Relaxed surfaces of Y2Ge2O7 (P41212)

Miller indices refer to the conventional cell with roughly a = 6.8 Å, c = 12.4 Å. A slab's termination, or an adsorbate's site, needn't be the most stable one. Unless it was free, the lattice is the bulk crystal's, which may come from another functional.

A (001) slab with O added as an adsorbate (Ge8O29Y8), relaxed in r2SCAN with the first 25 atoms held:
45
Lattice="6.8143 0 0 0 6.8143 0 0 0 27.9584" pbc="T T F"
O 3.302 3.771 6.228
Y 3.13 5.809 6.864
O 3.828 1.067 7.304
Ge 2.82 2.51 7.284
O 1.186 2.095 7.556
O 1.5 5.62 8.071
O 4.504 5.52 8.506
O 3.105 3.068 9.095
O 5.624 2.868 9.436
Y 4.555 0.793 9.545
Ge 4.466 4.131 9.553
Y 0.918 2.494 9.711
Ge 1.169 6.119 9.695
O 6.647 0.409 9.794
O 2.386 0.49 10.307
O 1.026 4.642 10.615
O 4.435 4.952 11.094
O 4.679 0.964 11.847
O 0.488 2.259 12.056
Y 2.538 0.97 12.624
O 2.901 3.158 12.619
Ge 6.182 1.052 12.696
Y 0.869 4.377 12.834
Ge 4.04 4.459 12.762
O 0.506 6.565 12.839
O 2.925 5.669 13.428
O 5.546 4.37 13.595
O 5.809 1.51 14.381
O 2.376 1.228 14.818
O 1.034 3.91 15.139
O 3.569 3.844 15.627
Ge 2.25 2.712 15.735
Y 2.502 5.91 15.711
Y 5.668 4.194 15.91
Ge 5.819 0.736 15.964
O 4.596 6.326 16.064
O 0.352 6.461 16.441
O 5.826 2.155 16.961
O 1.98 2.183 17.346
O 2.113 5.296 17.975
O 6.17 4.532 18.09
Ge 0.434 5.885 18.338
Y 0.44 2.58 18.644
O 0.182 0.487 19.239
O 1.701 4.603 19.267

A (001) slab with O added as an adsorbate (Ge8O29Y8), relaxed in r2SCAN with the first 25 atoms held:
45
Lattice="6.8143 0 0 0 6.8143 0 0 0 27.9584" pbc="T T F"
O 3.302 3.771 6.228
Y 3.13 5.809 6.864
O 3.828 1.067 7.304
Ge 2.82 2.51 7.284
O 1.186 2.095 7.556
O 1.5 5.62 8.071
O 4.504 5.52 8.506
O 3.105 3.068 9.095
O 5.624 2.868 9.436
Y 4.555 0.793 9.545
Ge 4.466 4.131 9.553
Y 0.918 2.494 9.711
Ge 1.169 6.119 9.695
O 6.647 0.409 9.794
O 2.386 0.49 10.307
O 1.026 4.642 10.615
O 4.435 4.952 11.094
O 4.679 0.964 11.847
O 0.488 2.259 12.056
Y 2.538 0.97 12.624
O 2.901 3.158 12.619
Ge 6.182 1.052 12.696
Y 0.869 4.377 12.834
Ge 4.04 4.459 12.762
O 0.506 6.565 12.839
O 2.926 5.661 13.444
O 5.551 4.408 13.611
O 5.753 1.547 14.351
O 2.362 1.21 14.791
O 1.03 3.91 15.157
O 3.612 3.822 15.567
Ge 2.28 2.698 15.696
Y 2.472 5.88 15.846
Ge 5.739 0.863 15.946
Y 5.666 4.326 15.895
O 4.556 6.42 16.146
O 0.264 6.546 16.421
O 5.861 2.305 16.914
O 2.018 2.031 17.272
O 2.14 4.533 17.805
O 6.25 4.739 18.27
O 2.059 5.917 18.333
Ge 0.294 6.252 18.282
Y 0.552 2.8 18.499
O 6.788 0.808 19.23

A (001) slab with O added as an adsorbate (Ge8O29Y8), relaxed in r2SCAN with the first 25 atoms held:
45
Lattice="6.8143 0 0 0 6.8143 0 0 0 27.9584" pbc="T T F"
O 3.302 3.771 6.228
Y 3.13 5.809 6.864
O 3.828 1.067 7.304
Ge 2.82 2.51 7.284
O 1.186 2.095 7.556
O 1.5 5.62 8.071
O 4.504 5.52 8.506
O 3.105 3.068 9.095
O 5.624 2.868 9.436
Y 4.555 0.793 9.545
Ge 4.466 4.131 9.553
Y 0.918 2.494 9.711
Ge 1.169 6.119 9.695
O 6.647 0.409 9.794
O 2.386 0.49 10.307
O 1.026 4.642 10.615
O 4.435 4.952 11.094
O 4.679 0.964 11.847
O 0.488 2.259 12.056
Y 2.538 0.97 12.624
O 2.901 3.158 12.619
Ge 6.182 1.052 12.696
Y 0.869 4.377 12.834
Ge 4.04 4.459 12.762
O 0.506 6.565 12.839
O 2.925 5.669 13.401
O 5.543 4.349 13.604
O 5.811 1.542 14.378
O 2.403 1.229 14.843
O 1.02 3.899 15.138
O 3.556 3.804 15.664
Y 2.526 5.902 15.729
Ge 2.217 2.7 15.773
Ge 5.762 0.707 15.917
Y 5.659 4.113 15.898
O 4.643 6.22 15.991
O 0.347 6.502 16.38
O 5.672 2.069 16.981
O 1.85 2.217 17.382
O 2.281 5.573 17.93
O 6.414 4.46 18.106
Ge 0.628 5.861 18.117
Y 0.26 2.402 18.679
O 6.669 0.229 19.233
O 0.821 0.907 20.132

A (001) slab with O added as an adsorbate (Ge8O29Y8), relaxed in r2SCAN with the first 25 atoms held:
45
Lattice="6.8143 0 0 0 6.8143 0 0 0 27.9584" pbc="T T F"
O 3.302 3.771 6.228
Y 3.13 5.809 6.864
O 3.828 1.067 7.304
Ge 2.82 2.51 7.284
O 1.186 2.095 7.556
O 1.5 5.62 8.071
O 4.504 5.52 8.506
O 3.105 3.068 9.095
O 5.624 2.868 9.436
Y 4.555 0.793 9.545
Ge 4.466 4.131 9.553
Y 0.918 2.494 9.711
Ge 1.169 6.119 9.695
O 6.647 0.409 9.794
O 2.386 0.49 10.307
O 1.026 4.642 10.615
O 4.435 4.952 11.094
O 4.679 0.964 11.847
O 0.488 2.259 12.056
Y 2.538 0.97 12.624
O 2.901 3.158 12.619
Ge 6.182 1.052 12.696
Y 0.869 4.377 12.834
Ge 4.04 4.459 12.762
O 0.506 6.565 12.839
O 2.926 5.674 13.386
O 5.548 4.301 13.575
O 5.909 1.534 14.414
O 2.344 1.231 14.871
O 1.012 3.956 15.125
O 3.539 3.797 15.63
Y 2.529 5.901 15.727
Ge 2.181 2.727 15.758
Y 5.638 4.082 15.849
O 4.691 6.186 15.799
Ge 5.812 0.659 15.951
O 0.353 6.469 16.604
O 5.627 2.026 16.992
O 1.748 2.391 17.386
O 2.533 5.807 17.915
O 5.818 4.392 18.135
Ge 0.965 6.262 18.37
Y 0.149 2.564 18.676
O 0.082 4.795 19.042
O 0.465 0.629 19.482

A (001) slab with O added as an adsorbate (Ge8O29Y8), relaxed in r2SCAN with the first 25 atoms held:
45
Lattice="6.8143 0 0 0 6.8143 0 0 0 27.9584" pbc="T T F"
O 3.302 3.771 6.228
Y 3.13 5.809 6.864
O 3.828 1.067 7.304
Ge 2.82 2.51 7.284
O 1.186 2.095 7.556
O 1.5 5.62 8.071
O 4.504 5.52 8.506
O 3.105 3.068 9.095
O 5.624 2.868 9.436
Y 4.555 0.793 9.545
Ge 4.466 4.131 9.553
Y 0.918 2.494 9.711
Ge 1.169 6.119 9.695
O 6.647 0.409 9.794
O 2.386 0.49 10.307
O 1.026 4.642 10.615
O 4.435 4.952 11.094
O 4.679 0.964 11.847
O 0.488 2.259 12.056
Y 2.538 0.97 12.624
O 2.901 3.158 12.619
Ge 6.182 1.052 12.696
Y 0.869 4.377 12.834
Ge 4.04 4.459 12.762
O 0.506 6.565 12.839
O 2.921 5.668 13.399
O 5.538 4.369 13.618
O 5.788 1.533 14.364
O 2.367 1.251 14.844
O 1.007 3.919 15.152
O 3.555 3.822 15.679
Y 2.477 5.917 15.737
Ge 2.213 2.724 15.775
Ge 5.743 0.74 15.92
Y 5.652 4.213 15.917
O 4.593 6.283 16.028
O 0.298 6.503 16.41
O 5.684 2.157 16.921
O 1.834 2.205 17.383
O 2.218 5.503 17.871
O 6.427 4.442 18.216
Ge 0.588 5.897 18.196
Y 0.215 2.36 18.618
O 6.123 0.332 18.957
O 0.691 0.285 19.648

A (001) slab with H2O added as an adsorbate (Ge8H2O29Y8), relaxed in r2SCAN with the first 25 atoms held:
47
Lattice="6.8143 0 0 0 6.8143 0 0 0 27.9584" pbc="T T F"
O 3.302 3.771 6.228
Y 3.13 5.809 6.864
O 3.828 1.067 7.304
Ge 2.82 2.51 7.284
O 1.186 2.095 7.556
O 1.5 5.62 8.071
O 4.504 5.52 8.506
O 3.105 3.068 9.095
O 5.624 2.868 9.436
Y 4.555 0.793 9.545
Ge 4.466 4.131 9.553
Y 0.918 2.494 9.711
Ge 1.169 6.119 9.695
O 6.647 0.409 9.794
O 2.386 0.49 10.307
O 1.026 4.642 10.615
O 4.435 4.952 11.094
O 4.679 0.964 11.847
O 0.488 2.259 12.056
Y 2.538 0.97 12.624
O 2.901 3.158 12.619
Ge 6.182 1.052 12.696
Y 0.869 4.377 12.834
Ge 4.04 4.459 12.762
O 0.506 6.565 12.839
O 2.924 5.665 13.415
O 5.543 4.361 13.606
O 5.796 1.537 14.373
O 2.408 1.225 14.832
O 1.027 3.896 15.139
Ge 2.236 2.701 15.749
O 3.564 3.82 15.673
Y 2.514 5.9 15.748
Ge 5.766 0.734 15.929
Y 5.669 4.152 15.91
O 4.62 6.268 16.045
O 0.338 6.494 16.368
O 5.735 2.113 16.975
O 1.901 2.18 17.355
O 2.181 5.461 17.959
O 6.346 4.487 18.106
Ge 0.52 5.935 18.156
Y 0.357 2.447 18.673
H 2.247 4.432 19.093
O 0.106 0.374 19.241
O 1.966 3.767 19.843
H 2.02 4.257 20.665

A (001) slab with O added as an adsorbate (Ge8O29Y8), relaxed in HSE06+D4 with the first 25 atoms held:
45
Lattice="6.8143 0 0 0 6.8143 0 0 0 27.9584" pbc="T T F"
O 3.302 3.771 6.228
Y 3.13 5.809 6.864
O 3.828 1.067 7.304
Ge 2.82 2.51 7.284
O 1.186 2.095 7.556
O 1.5 5.62 8.071
O 4.504 5.52 8.506
O 3.105 3.068 9.095
O 5.624 2.868 9.436
Y 4.555 0.793 9.545
Ge 4.466 4.131 9.553
Y 0.918 2.494 9.711
Ge 1.169 6.119 9.695
O 6.647 0.409 9.794
O 2.386 0.49 10.307
O 1.026 4.642 10.615
O 4.435 4.952 11.094
O 4.679 0.964 11.847
O 0.488 2.259 12.056
Y 2.538 0.97 12.624
O 2.901 3.158 12.619
Ge 6.182 1.052 12.696
Y 0.869 4.377 12.834
Ge 4.04 4.459 12.762
O 0.506 6.565 12.839
O 2.927 5.67 13.418
O 5.549 4.368 13.582
O 5.809 1.512 14.369
O 2.396 1.229 14.802
O 1.038 3.907 15.115
O 3.571 3.85 15.594
Ge 2.259 2.717 15.702
Y 2.519 5.912 15.684
Ge 5.823 0.731 15.937
Y 5.666 4.181 15.876
O 4.611 6.316 16.029
O 0.365 6.471 16.398
O 5.828 2.151 16.928
O 1.981 2.196 17.308
O 2.117 5.307 17.939
O 6.192 4.535 18.034
Ge 0.444 5.893 18.275
Y 0.444 2.582 18.592
O 0.188 0.492 19.175
O 1.719 4.601 19.196

A (001) slab with O added as an adsorbate (Ge8O29Y8), relaxed in HSE06+D4 with the first 25 atoms held:
45
Lattice="6.8143 0 0 0 6.8143 0 0 0 27.9584" pbc="T T F"
O 3.302 3.771 6.228
Y 3.13 5.809 6.864
O 3.828 1.067 7.304
Ge 2.82 2.51 7.284
O 1.186 2.095 7.556
O 1.5 5.62 8.071
O 4.504 5.52 8.506
O 3.105 3.068 9.095
O 5.624 2.868 9.436
Y 4.555 0.793 9.545
Ge 4.466 4.131 9.553
Y 0.918 2.494 9.711
Ge 1.169 6.119 9.695
O 6.647 0.409 9.794
O 2.386 0.49 10.307
O 1.026 4.642 10.615
O 4.435 4.952 11.094
O 4.679 0.964 11.847
O 0.488 2.259 12.056
Y 2.538 0.97 12.624
O 2.901 3.158 12.619
Ge 6.182 1.052 12.696
Y 0.869 4.377 12.834
Ge 4.04 4.459 12.762
O 0.506 6.565 12.839
O 2.927 5.67 13.392
O 5.545 4.344 13.59
O 5.809 1.539 14.366
O 2.423 1.231 14.831
O 1.018 3.892 15.113
O 3.555 3.811 15.633
Ge 2.222 2.707 15.744
Y 2.546 5.908 15.703
Ge 5.766 0.697 15.893
Y 5.655 4.095 15.86
O 4.66 6.205 15.955
O 0.361 6.512 16.343
O 5.668 2.061 16.948
O 1.845 2.232 17.348
O 2.287 5.578 17.883
O 6.432 4.454 18.052
Ge 0.636 5.857 18.061
Y 0.255 2.399 18.626
O 6.68 0.23 19.16
O 0.785 0.901 20.077
